Relaxed structures from a DFT study of N on O's site in amorphous In-Ga-Zn oxide (In:Ga:Zn = 10:1:1)

They can include metastable forms and reference structures, such as a clean host or a free molecule. Learned potentials proposed many of the starting structures, and made any amorphous part.

A periodic cell (Ga6In60NO104Zn6, charge +1), relaxed in r2SCAN:
177
Lattice="13.4252 0 0 0 13.4252 0 0 0 13.4252" pbc="T T T"
O 11.498 12.34 0.141
O 5.817 0.355 0.212
In 10.379 3.268 0.185
O 12.341 3.934 0.348
In 0.386 2.42 0.586
O 1.867 0.464 0.698
O 0.697 6.262 0.727
O 9.921 1.346 0.798
In 9.059 6.058 0.785
O 3.007 9.236 0.868
In 2.531 7.162 1.072
In 6.134 2.304 1.238
O 11.046 6.83 1.204
In 3.936 13.256 1.166
O 0.98 11.199 1.363
In 12.401 10.67 1.519
In 7.271 12.788 1.455
O 3.801 5.516 1.6
O 4.142 1.968 1.702
In 5.805 5.988 1.69
O 10.504 9.728 1.71
O 9.335 4.203 1.766
In 2.967 3.637 1.901
In 12.732 5.268 1.919
In 11.087 0.188 2.01
In 5.587 9.932 1.958
O 12.932 1.327 2.17
O 0.949 3.728 2.313
O 5.499 12.057 2.335
O 6.139 4.044 2.537
O 7.271 1.214 2.564
O 7.876 6.319 2.641
O 9.02 12.467 2.583
In 0.923 13.126 2.591
O 5.585 7.79 2.704
In 2.233 10.062 2.709
O 13.057 9.09 2.791
O 2.846 12.236 2.84
In 11.257 8.031 2.929
O 7.468 9.686 2.873
O 12.339 12.242 2.956
O 2.294 7.658 3.102
In 9.309 10.512 3.332
In 8.075 4.284 3.378
Ga 7.534 7.941 3.476
O 11.801 3.853 3.645
O 4.266 9.939 3.599
O 12.599 6.535 3.703
O 1.703 1.197 3.904
In 8.533 0.648 4.039
In 0.15 2.602 3.977
O 9.505 8.347 4.036
O 10.6 0.89 4.063
Zn 5.118 4.205 4.246
O 3.379 3.458 4.337
In 3.979 7.929 4.288
In 0.594 8.044 4.419
In 4.196 12.005 4.417
O 1.882 9.675 4.725
Zn 10.682 2.713 4.753
O 8.688 2.833 4.824
O 4.675 0.671 4.933
Ga 3.143 1.694 4.939
O 10.274 11.355 4.94
O 4.32 5.897 4.998
In 11.766 12.786 5.079
O 0.605 4.271 5.247
O 6.762 4.631 5.23
In 12.178 5.225 5.26
O 7.12 7.626 5.263
O 0.286 12.289 5.303
In 2.433 5.069 5.664
O 12.404 8.802 5.684
O 12.699 1.38 5.812
O 7.979 13.248 5.818
O 1.677 7.037 5.994
O 5.477 11.448 5.966
O 8.145 9.922 6.108
In 9.095 8.088 6.156
O 2.813 12.216 6.243
Ga 7.734 3.478 6.342
O 10.724 6.665 6.284
O 4.514 8.199 6.348
O 11.08 3.835 6.436
In 5.865 6.298 6.446
In 6.19 9.504 6.433
In 1.232 10.712 6.358
In 6.065 0.267 6.456
O 2.259 1.84 6.573
In 9.096 11.625 6.65
In 1.009 0.201 6.765
N 13.035 9.423 6.998
O 6.74 2.196 7.19
Ga 11.831 8.006 7.381
O 10.953 12.358 7.446
In 12.236 2.47 7.547
O 8.528 4.683 7.463
In 2.65 7.887 7.629
O 2.659 5.046 7.775
In 4.026 11.384 7.768
O 6.974 7.491 7.907
O 10.225 8.892 7.908
In 10.486 5.318 7.958
Zn 12.198 10.964 7.985
O 0.108 4.005 8.068
O 2.469 9.907 8.05
O 0.505 12.022 8.084
O 5.676 4.907 8.184
In 1.919 2.974 8.338
O 5.349 13.03 8.267
O 5.72 10.155 8.419
O 12.196 6.628 8.529
O 8.437 11.886 8.647
O 0.337 1.438 8.78
O 10.802 1.652 8.891
O 3.8 2.384 8.927
In 5.9 2.862 9.021
In 7.558 5.732 9.051
In 0.552 5.633 9.172
O 4.081 7.313 9.207
Zn 6.619 11.792 9.206
In 9.941 13.169 9.175
In 3.946 5.205 9.462
O 1.393 7.531 9.453
O 9.439 6.551 9.566
In 5.938 8.429 9.607
O 10.949 4.205 9.675
In 1.38 11.085 9.742
O 3.228 12.024 9.66
In 4.043 0.469 9.827
In 9.662 8.7 9.924
O 12.708 10.226 9.912
O 7.647 3.779 10.089
In 9.501 2.797 10.276
O 5.862 1.295 10.353
O 2.043 4.455 10.393
In 12.451 1.416 10.462
O 8.784 0.789 10.738
O 6.473 6.467 10.725
O 7.71 9.035 10.69
O 11.375 12.974 10.727
In 13.208 8.316 10.798
In 3.049 8.053 10.926
O 4.785 4.019 10.982
In 10.971 5.769 11.055
O 6.352 11.829 11.146
O 13.136 6.07 11.16
O 11.158 7.864 11.238
O 4.704 9.295 11.179
O 1.582 9.474 11.299
O 2.969 1.123 11.476
Zn 3.164 3.038 11.58
O 10.003 10.276 11.595
In 12.086 11.279 11.732
O 0.868 12.055 11.716
O 10.879 2.202 11.764
In 6.958 0.602 11.881
In 6.622 4.435 11.878
O 0.18 1.46 12.139
Zn 7.416 7.448 12.058
In 7.995 10.678 12.098
Ga 5.053 10.849 12.122
Ga 1.584 0.262 12.288
O 9.661 4.922 12.434
In 1.244 5.27 12.374
O 2.818 6.692 12.407
In 10.131 0.215 12.461
O 7.135 2.68 12.88
O 3.686 11.765 12.948
O 12.59 9.613 12.955
In 1.92 10.604 13.031
O 8.316 12.595 12.991
O 2.121 3.534 13.217
In 10.679 8.687 13.193
O 8.752 7.947 13.272
O 6.919 5.854 13.389
O 6.323 10.276 13.421

A periodic cell (Ga6In60NO104Zn6, charge +1), relaxed in HSE06:
177
Lattice="13.4252 0 0 0 13.4252 0 0 0 13.4252" pbc="T T T"
O 11.482 12.36 0.133
O 5.819 0.383 0.203
In 10.383 3.275 0.187
O 12.33 3.93 0.386
In 0.376 2.442 0.562
O 1.918 0.455 0.677
O 0.713 6.229 0.736
O 9.94 1.357 0.789
In 9.077 6.051 0.792
O 2.917 9.216 0.858
In 2.518 7.158 1.084
In 6.129 2.324 1.239
O 11.057 6.823 1.23
In 3.966 13.237 1.158
O 0.986 11.217 1.361
In 7.286 12.83 1.436
In 12.417 10.671 1.533
O 3.82 5.525 1.577
O 4.145 1.993 1.69
In 5.823 5.999 1.701
O 10.523 9.735 1.716
In 2.973 3.654 1.803
O 9.322 4.199 1.761
In 12.741 5.272 1.927
In 11.122 0.205 1.979
In 5.655 9.952 1.986
O 12.965 1.33 2.134
O 0.986 3.717 2.296
O 5.538 12.053 2.275
O 7.285 1.241 2.547
O 6.144 4.059 2.543
In 0.958 13.152 2.537
O 9.015 12.479 2.562
O 7.901 6.319 2.651
O 5.62 7.791 2.725
In 2.247 10.075 2.691
O 13.057 9.085 2.794
O 2.869 12.248 2.837
In 11.275 8.03 2.927
O 7.501 9.676 2.912
O 12.367 12.266 2.94
O 2.318 7.646 3.119
In 9.331 10.534 3.301
In 8.077 4.284 3.378
Ga 7.569 7.93 3.504
O 4.265 9.943 3.562
O 11.839 3.844 3.655
O 12.615 6.534 3.712
O 1.68 1.18 3.929
In 8.545 0.658 4.009
O 10.603 0.893 4.024
In 0.185 2.622 3.967
O 9.544 8.37 4.039
Zn 5.116 4.192 4.255
In 4.007 7.934 4.275
O 3.395 3.437 4.448
In 0.615 8.052 4.413
In 4.133 11.973 4.472
O 1.855 9.714 4.692
Zn 10.71 2.704 4.766
O 8.708 2.848 4.822
O 10.239 11.395 4.926
O 4.638 0.629 4.961
Ga 3.119 1.671 4.975
O 4.344 5.907 4.997
In 11.752 12.796 5.034
O 0.629 4.284 5.244
O 6.774 4.627 5.23
In 12.202 5.218 5.259
O 7.191 7.619 5.297
O 0.223 12.274 5.384
In 2.458 5.08 5.661
O 12.433 8.799 5.699
O 12.652 1.397 5.824
O 7.944 13.258 5.762
O 1.714 7.052 5.991
O 5.46 11.41 5.969
In 9.163 8.13 6.139
O 8.162 9.92 6.205
O 2.789 12.167 6.244
Ga 7.738 3.478 6.343
O 10.752 6.673 6.296
O 4.54 8.207 6.323
In 6.057 0.266 6.45
O 11.098 3.862 6.446
In 5.891 6.298 6.433
In 1.216 10.694 6.367
In 6.209 9.495 6.478
O 2.229 1.761 6.609
In 9.066 11.674 6.637
In 0.933 0.185 6.811
N 13.027 9.411 6.981
O 6.737 2.194 7.185
Ga 11.849 7.996 7.406
O 8.528 4.677 7.474
O 10.912 12.335 7.477
In 12.219 2.481 7.564
In 2.668 7.893 7.626
O 2.661 5.007 7.759
In 4.013 11.369 7.766
O 6.915 7.47 7.938
O 10.244 8.866 7.94
In 10.474 5.331 7.957
O 2.465 9.894 8.049
Zn 12.185 10.957 7.982
O 0.114 3.987 8.089
O 0.496 12.002 8.115
O 5.68 4.892 8.177
O 5.317 13.025 8.238
In 1.915 2.959 8.308
O 5.7 10.146 8.441
O 12.202 6.619 8.548
O 8.379 11.996 8.606
O 0.3 1.434 8.789
O 10.79 1.657 8.902
O 3.789 2.392 8.928
In 5.901 2.858 9.017
In 7.549 5.724 9.055
In 0.552 5.617 9.179
O 4.06 7.299 9.212
Zn 6.585 11.801 9.213
In 9.923 13.183 9.181
In 3.944 5.192 9.428
O 1.386 7.517 9.439
O 9.428 6.546 9.57
In 5.924 8.416 9.622
O 3.206 12.035 9.633
O 10.926 4.22 9.67
In 4.029 0.471 9.798
In 1.376 11.082 9.755
In 9.652 8.675 9.941
O 12.7 10.223 9.932
O 7.643 3.775 10.098
O 5.857 1.27 10.32
In 9.502 2.807 10.28
O 2.048 4.486 10.389
In 12.436 1.396 10.473
O 6.487 6.457 10.735
In 13.203 8.304 10.735
O 7.706 9.026 10.695
O 11.349 12.969 10.735
O 8.778 0.813 10.759
In 3.03 8.044 10.923
O 4.781 4.028 10.956
In 10.972 5.774 11.047
O 13.136 6.066 11.156
O 11.172 7.866 11.237
O 4.688 9.267 11.18
O 6.343 11.802 11.159
O 1.564 9.464 11.291
O 2.951 1.122 11.436
Zn 3.149 3.039 11.528
O 9.982 10.265 11.603
In 12.065 11.276 11.738
O 0.872 12.052 11.719
O 10.88 2.209 11.759
In 6.942 0.633 11.874
In 6.595 4.459 11.869
O 0.176 1.448 12.142
Zn 7.406 7.46 12.083
In 7.986 10.687 12.091
Ga 5.058 10.806 12.137
Ga 1.589 0.263 12.28
O 9.702 4.933 12.449
In 1.256 5.296 12.358
O 2.804 6.711 12.415
In 10.115 0.225 12.461
O 7.077 2.707 12.87
O 12.559 9.649 12.988
In 1.905 10.601 13.024
O 3.697 11.72 12.961
O 8.297 12.609 12.974
O 2.102 3.541 13.178
In 10.683 8.695 13.194
O 8.789 7.915 13.27
O 6.916 5.857 13.398
O 6.335 10.201 13.411

A periodic cell (Ga6In60NO104Zn6, net moment 1 μB), relaxed in r2SCAN:
177
Lattice="13.4252 0 0 0 13.4252 0 0 0 13.4252" pbc="T T T"
O 6.252 10.259 0.016
In 10.427 3.273 0.216
O 11.441 12.433 0.164
O 5.817 0.304 0.263
O 12.396 3.904 0.314
In 0.431 2.364 0.553
O 1.86 0.418 0.705
O 0.775 6.244 0.654
O 9.893 1.381 0.842
In 9.045 6.054 0.754
O 3.032 9.226 0.8
In 2.619 7.14 0.98
O 11.023 6.85 1.117
In 3.928 13.204 1.161
In 6.159 2.246 1.296
O 0.946 11.078 1.46
In 7.275 12.728 1.522
O 3.851 5.48 1.555
O 4.152 1.927 1.698
In 12.358 10.569 1.725
In 3.013 3.612 1.834
O 9.423 4.243 1.793
In 12.821 5.235 1.84
In 5.852 5.955 1.76
O 10.435 9.69 1.801
In 11.078 0.173 2.017
In 5.588 9.865 2.011
O 12.958 1.283 2.146
O 1.007 3.667 2.245
O 5.483 11.994 2.366
O 7.271 1.149 2.635
O 6.251 3.996 2.553
In 0.908 13.059 2.606
O 7.906 6.303 2.663
O 5.543 7.764 2.699
In 2.3 9.994 2.725
O 9.011 12.403 2.677
O 2.845 12.192 2.82
O 7.486 9.632 2.859
O 2.287 7.71 2.978
In 11.133 7.88 2.956
O 12.32 12.236 2.998
O 12.804 9.079 3.174
In 8.186 4.27 3.424
O 12.592 6.402 3.53
Ga 7.622 7.919 3.533
In 9.285 10.463 3.511
O 11.908 3.755 3.711
O 4.263 9.883 3.699
O 1.738 1.122 3.923
In 0.214 2.536 3.925
In 8.546 0.594 4.119
O 10.607 0.864 4.063
O 9.482 8.3 4.148
O 3.523 3.375 4.337
Zn 5.278 4.071 4.276
In 3.95 7.819 4.321
In 0.634 7.869 4.396
In 4.16 12.021 4.415
O 1.714 9.655 4.697
Zn 10.772 2.682 4.818
O 8.778 2.787 4.88
O 4.538 5.805 4.91
O 4.702 0.647 4.966
Ga 3.165 1.654 4.966
O 0.868 4.155 5.132
O 10.35 11.256 5.094
In 11.7 12.808 5.152
O 6.908 4.595 5.258
In 12.487 5.153 5.277
O 7.087 7.642 5.275
O 0.231 12.367 5.331
In 2.643 5.003 5.599
O 2.299 7.101 5.656
O 12.626 1.446 5.872
O 8.038 10.041 5.855
O 8.042 13.178 5.901
O 5.419 11.512 5.968
O 13.174 6.92 6.1
O 2.736 12.181 6.209
In 6.116 9.593 6.311
In 1.089 10.713 6.32
Ga 7.823 3.432 6.397
O 11.123 4.008 6.449
In 5.949 6.28 6.441
O 4.629 8.157 6.382
In 6.121 0.222 6.48
O 10.508 6.966 6.547
In 8.87 8.205 6.452
O 2.283 1.805 6.604
In 0.959 0.234 6.807
In 9.154 11.447 6.849
N 12.7 9.663 6.985
Ga 12.039 7.922 7.142
O 6.758 2.179 7.216
O 10.906 12.486 7.538
In 12.18 2.567 7.596
O 8.57 4.6 7.585
In 2.768 7.851 7.552
O 2.737 5.063 7.709
In 3.938 11.375 7.738
O 0.124 4.114 7.911
O 7.114 7.487 7.907
In 10.468 5.44 7.974
O 9.821 9.43 8.006
O 2.367 9.866 7.959
O 0.471 12.059 8.12
O 5.714 4.923 8.193
Zn 12.081 11.082 8.164
In 1.921 3.038 8.295
O 5.27 13.019 8.252
O 5.692 10.161 8.364
O 8.319 12.039 8.699
O 0.306 1.547 8.787
O 12.193 7.021 8.774
O 10.77 1.746 8.946
O 3.784 2.41 8.953
In 5.908 2.866 9.038
In 0.491 5.666 9.119
In 7.575 5.734 9.11
O 4.133 7.327 9.189
Zn 6.52 11.794 9.244
In 9.841 13.288 9.217
O 1.462 7.501 9.317
In 3.957 5.227 9.448
O 9.433 6.629 9.613
In 5.953 8.463 9.583
O 3.173 12.007 9.637
O 11.006 4.318 9.661
In 4.023 0.461 9.792
In 1.327 11.084 9.762
In 9.643 8.812 9.962
O 12.636 10.292 9.969
O 7.641 3.8 10.155
O 5.855 1.271 10.337
O 2.024 4.449 10.302
In 9.54 2.917 10.351
In 12.445 1.382 10.48
In 13.111 8.267 10.483
O 6.447 6.488 10.737
O 7.655 9.072 10.735
O 11.329 12.979 10.733
O 8.764 0.893 10.82
In 3.016 8.076 10.868
O 4.779 4.018 10.956
In 10.966 5.858 11.085
O 13.152 6.072 11.119
O 4.651 9.334 11.127
O 6.279 11.841 11.186
O 11.149 7.942 11.3
O 1.471 9.414 11.256
O 3.004 1.074 11.484
Zn 3.172 2.998 11.514
O 9.953 10.317 11.679
O 0.837 12.021 11.743
O 10.922 2.23 11.788
In 12.028 11.302 11.834
In 6.913 0.607 11.912
In 6.577 4.435 11.917
O 0.232 1.416 12.112
Zn 7.38 7.475 12.066
In 7.931 10.695 12.149
Ga 4.975 10.839 12.153
Ga 1.624 0.199 12.291
In 1.281 5.259 12.297
O 2.887 6.654 12.312
O 9.674 4.883 12.408
In 10.089 0.256 12.49
O 7.065 2.667 12.906
O 3.575 11.745 12.94
In 1.792 10.523 13.048
O 8.279 12.609 13.028
O 2.15 3.515 13.146
O 12.543 9.726 13.145
O 8.721 7.947 13.271
In 10.651 8.73 13.254
O 6.919 5.838 13.415

A periodic cell (Ga6In60NO104Zn6, net moment 1 μB), relaxed in HSE06:
177
Lattice="13.4252 0 0 0 13.4252 0 0 0 13.4252" pbc="T T T"
O 6.934 5.824 0.019
O 6.268 10.19 0.017
O 11.43 12.451 0.178
O 5.808 0.322 0.275
In 10.392 3.282 0.25
O 12.338 3.965 0.303
In 0.369 2.456 0.43
O 0.882 6.328 0.505
O 1.948 0.431 0.665
In 9.049 6.051 0.756
O 2.983 9.246 0.791
O 9.906 1.389 0.875
In 2.743 7.172 0.961
O 11.062 6.849 1.091
In 3.955 13.167 1.147
In 6.168 2.27 1.313
In 3.035 3.618 1.422
O 3.911 5.441 1.385
O 0.977 11.126 1.436
In 7.253 12.735 1.529
In 12.868 5.435 1.631
O 4.164 1.978 1.686
In 12.403 10.599 1.72
O 9.388 4.266 1.806
In 5.881 5.946 1.806
O 10.48 9.715 1.788
In 11.2 0.233 1.973
O 13.046 1.335 2.039
O 1.084 3.766 2.043
In 5.635 9.805 2.037
O 5.501 11.926 2.316
O 5.258 7.755 2.469
In 0.997 13.13 2.538
O 7.256 1.155 2.633
O 6.264 3.994 2.613
O 7.902 6.317 2.715
In 2.298 10.006 2.715
O 8.943 12.372 2.679
O 2.884 12.216 2.809
In 11.207 7.884 2.921
O 2.279 7.683 2.958
O 7.48 9.527 2.98
O 12.425 12.286 2.98
O 12.87 9.047 3.067
O 12.616 6.348 3.442
In 8.208 4.261 3.476
In 9.309 10.463 3.45
In 0.365 2.695 3.706
Ga 7.885 7.88 3.687
O 4.253 9.868 3.7
O 11.951 3.622 3.812
O 1.739 1.198 3.912
O 10.641 0.829 3.963
In 8.592 0.621 4.055
O 9.638 8.356 4.129
Zn 5.277 3.972 4.327
In 3.951 7.801 4.268
In 0.659 7.861 4.361
In 4.183 11.964 4.423
O 1.611 9.694 4.644
O 4.588 5.817 4.825
O 8.854 2.787 4.916
O 4.628 0.576 5.027
Zn 10.892 2.539 4.989
O 3.673 3.267 4.956
O 0.959 4.223 5.021
O 10.293 11.321 5.053
In 11.694 12.792 5.067
Ga 3.069 1.541 5.167
In 12.527 5.105 5.219
O 6.949 4.572 5.279
O 7.208 7.62 5.359
O 0.193 12.495 5.473
In 2.712 5.034 5.62
O 2.325 7.127 5.665
O 8.037 13.28 5.843
O 5.562 11.529 5.904
O 13.122 6.916 5.987
O 8.087 10.009 6.029
O 2.836 11.956 6.105
O 12.208 1.406 6.189
O 4.689 8.136 6.33
In 6.123 9.609 6.279
In 1.084 10.781 6.303
Ga 7.856 3.413 6.425
In 5.99 6.264 6.395
In 6.112 0.226 6.465
O 11.145 4.145 6.5
O 10.454 7.054 6.593
O 2.079 1.581 6.747
In 8.84 8.264 6.792
In 9.081 11.621 6.772
N 12.73 9.65 6.942
In 0.477 0.334 7.095
Ga 12.054 7.915 7.09
O 6.761 2.179 7.243
In 2.814 7.907 7.523
O 8.578 4.586 7.63
O 10.833 12.395 7.65
O 2.723 5.079 7.712
In 3.927 11.344 7.725
In 12.007 2.746 7.812
O 0.159 4.109 7.875
In 10.446 5.511 7.983
O 7.135 7.48 7.983
O 2.336 9.863 7.968
In 1.918 3.038 8.231
O 5.727 4.943 8.161
O 9.936 9.433 8.216
Zn 11.948 10.921 8.203
O 0.389 12.007 8.189
O 5.225 13.005 8.212
O 5.664 10.142 8.345
O 8.21 12.144 8.619
O 12.239 7.005 8.719
O 0.154 1.614 8.897
O 10.647 1.713 9.037
O 3.745 2.413 8.955
In 5.887 2.862 9.043
In 0.548 5.688 9.033
In 7.572 5.706 9.142
O 4.155 7.361 9.156
Zn 6.466 11.79 9.242
O 1.489 7.512 9.298
In 9.775 13.244 9.271
In 3.984 5.276 9.395
O 11.005 4.273 9.619
In 5.974 8.474 9.592
O 3.142 11.99 9.598
In 3.985 0.434 9.73
O 9.446 6.59 9.657
In 1.307 11.059 9.766
O 12.609 10.242 10.017
In 9.664 8.764 10.102
O 7.618 3.785 10.184
O 2.063 4.501 10.236
O 5.801 1.25 10.323
In 9.489 2.902 10.394
In 13.116 8.235 10.444
In 12.343 1.333 10.553
O 6.458 6.471 10.761
In 3.031 8.119 10.821
O 7.655 9.051 10.781
O 11.247 12.947 10.797
O 8.715 0.872 10.89
O 4.796 4.029 10.872
O 13.18 6.045 11.045
In 11.011 5.798 11.082
O 4.672 9.335 11.111
O 1.473 9.409 11.246
O 6.287 11.82 11.197
Zn 3.151 2.973 11.285
O 11.192 7.879 11.346
O 2.935 1.06 11.383
O 0.83 12.011 11.743
O 10.869 2.229 11.831
O 9.943 10.281 11.754
In 6.855 0.606 11.909
In 6.532 4.461 11.922
In 12.026 11.294 11.853
O 0.18 1.352 12.133
Zn 7.341 7.483 12.127
In 1.4 5.356 12.161
In 7.923 10.687 12.177
Ga 4.995 10.808 12.171
Ga 1.621 0.19 12.28
O 3.005 6.697 12.255
O 9.703 4.88 12.416
In 10.025 0.239 12.541
O 6.991 2.69 12.903
O 2.101 3.512 12.931
O 3.595 11.725 12.921
In 1.794 10.527 13.034
O 8.241 12.592 13.053
O 12.541 9.75 13.164
O 8.758 7.917 13.283
In 10.674 8.731 13.268

A periodic cell (Ga6In60NO104Zn6, charge -1), relaxed in r2SCAN:
177
Lattice="13.4252 0 0 0 13.4252 0 0 0 13.4252" pbc="T T T"
O 6.232 10.241 0.027
In 10.412 3.332 0.204
O 11.407 12.496 0.213
O 5.817 0.315 0.271
O 12.396 3.852 0.398
In 0.444 2.35 0.613
In 9.075 6.111 0.723
O 0.783 6.175 0.718
O 1.886 0.461 0.759
O 2.921 9.229 0.786
O 9.892 1.439 0.882
O 11.057 6.893 1.048
In 2.594 7.147 0.954
In 3.939 13.187 1.179
In 6.165 2.254 1.291
O 3.87 5.503 1.503
O 0.933 11.119 1.494
In 7.28 12.744 1.536
O 4.168 1.931 1.733
In 5.863 5.993 1.731
In 3.044 3.633 1.775
O 9.461 4.314 1.805
O 10.434 9.69 1.768
In 12.338 10.598 1.761
In 12.844 5.16 1.906
In 5.59 9.877 2.03
In 11.071 0.216 2.055
O 12.985 1.266 2.213
O 1.06 3.608 2.29
O 5.499 11.997 2.377
O 6.26 4.027 2.516
O 7.273 1.165 2.644
O 7.908 6.342 2.626
In 0.914 13.036 2.625
O 5.533 7.784 2.689
In 2.256 9.992 2.749
O 9.018 12.427 2.688
O 7.495 9.644 2.849
O 2.86 12.19 2.833
In 11.135 7.882 2.906
O 2.296 7.7 2.966
O 12.29 12.256 3.029
O 12.823 9.058 3.136
In 8.185 4.31 3.402
O 12.547 6.379 3.523
Ga 7.644 7.938 3.535
In 9.305 10.467 3.485
O 11.945 3.724 3.716
O 4.229 9.88 3.688
In 0.239 2.487 3.973
In 8.542 0.603 4.135
O 10.609 0.874 4.122
O 1.713 1.002 4.098
O 9.496 8.309 4.119
Zn 5.283 4.075 4.233
O 3.545 3.352 4.347
In 0.64 7.827 4.348
In 3.944 7.815 4.318
In 4.146 11.988 4.447
O 1.68 9.615 4.741
Zn 10.743 2.712 4.806
O 8.759 2.805 4.85
O 4.544 5.8 4.869
O 4.728 0.618 4.975
Ga 3.216 1.651 4.99
O 0.896 4.146 5.097
O 10.328 11.238 5.098
O 6.901 4.599 5.228
In 11.693 12.781 5.19
In 12.51 5.118 5.295
O 7.103 7.613 5.261
O 0.169 12.123 5.355
In 2.668 4.977 5.599
O 2.298 7.063 5.639
O 8.015 10.029 5.847
O 12.728 1.357 5.885
O 8.051 13.173 5.91
O 13.159 6.922 6.025
O 5.427 11.484 5.987
O 2.741 12.104 6.179
Ga 7.809 3.441 6.375
O 11.144 3.932 6.434
In 5.942 6.271 6.424
O 4.632 8.124 6.371
In 6.115 9.563 6.368
In 6.135 0.199 6.498
O 10.481 6.951 6.499
In 8.858 8.2 6.453
In 1.027 10.529 6.471
In 1.089 0.12 6.57
O 2.343 1.768 6.641
In 9.144 11.42 6.862
Ga 12.031 7.881 7.086
O 6.763 2.184 7.205
O 8.552 4.639 7.536
In 2.744 7.792 7.545
O 10.907 12.489 7.51
In 12.241 2.497 7.599
N 12.887 9.428 7.583
O 2.799 5.036 7.685
O 0.158 4.107 7.816
In 3.941 11.36 7.755
In 10.475 5.409 7.931
O 7.081 7.511 7.895
O 9.752 9.448 7.999
O 2.481 9.815 7.968
Zn 12.112 11.131 8.127
O 0.537 12.129 8.075
O 5.723 4.937 8.185
In 1.934 3.021 8.307
O 5.286 13.004 8.264
O 5.705 10.161 8.401
O 12.13 6.777 8.671
O 8.331 12.058 8.711
O 0.301 1.647 8.94
O 10.758 1.739 8.924
O 3.815 2.416 8.95
In 5.917 2.885 9.03
In 7.579 5.761 9.089
In 0.415 5.548 9.211
O 4.088 7.33 9.21
In 9.871 13.284 9.234
O 1.405 7.41 9.301
Zn 6.537 11.785 9.274
In 3.958 5.235 9.453
O 10.913 4.308 9.634
O 9.406 6.679 9.62
In 5.907 8.459 9.617
O 3.192 12.047 9.646
In 13.056 8.588 9.748
In 4.04 0.485 9.792
In 1.286 11.305 9.831
In 9.623 8.847 9.967
O 12.58 10.63 10.046
O 7.629 3.824 10.135
O 5.875 1.284 10.33
In 9.511 2.908 10.317
O 2.07 4.407 10.284
In 12.427 1.478 10.556
O 6.441 6.503 10.719
O 7.632 9.105 10.733
O 8.744 0.905 10.827
In 2.905 8.124 10.834
O 11.297 13.08 10.808
O 4.797 4.036 10.965
In 10.978 5.915 11.016
O 13.054 5.654 11.143
O 11.335 8.036 11.098
O 1.448 9.549 11.121
O 4.61 9.315 11.156
O 6.268 11.837 11.215
O 3.034 1.099 11.505
Zn 3.174 3.026 11.499
O 9.953 10.323 11.706
O 10.877 2.286 11.805
O 0.836 12.112 11.822
In 6.901 0.596 11.912
In 6.595 4.455 11.912
In 12 11.389 11.907
Zn 7.419 7.48 12.023
O 0.234 1.446 12.179
In 7.932 10.678 12.194
Ga 4.946 10.826 12.165
Ga 1.655 0.261 12.343
In 1.235 5.231 12.325
O 2.789 6.687 12.279
O 9.688 4.952 12.397
In 10.055 0.316 12.525
O 7.075 2.684 12.907
In 1.7 10.51 13.031
O 3.554 11.73 12.971
O 8.272 12.616 13.046
O 2.168 3.514 13.158
O 8.818 7.97 13.155
In 10.784 8.709 13.152
O 12.598 9.818 13.196
O 6.941 5.886 13.39
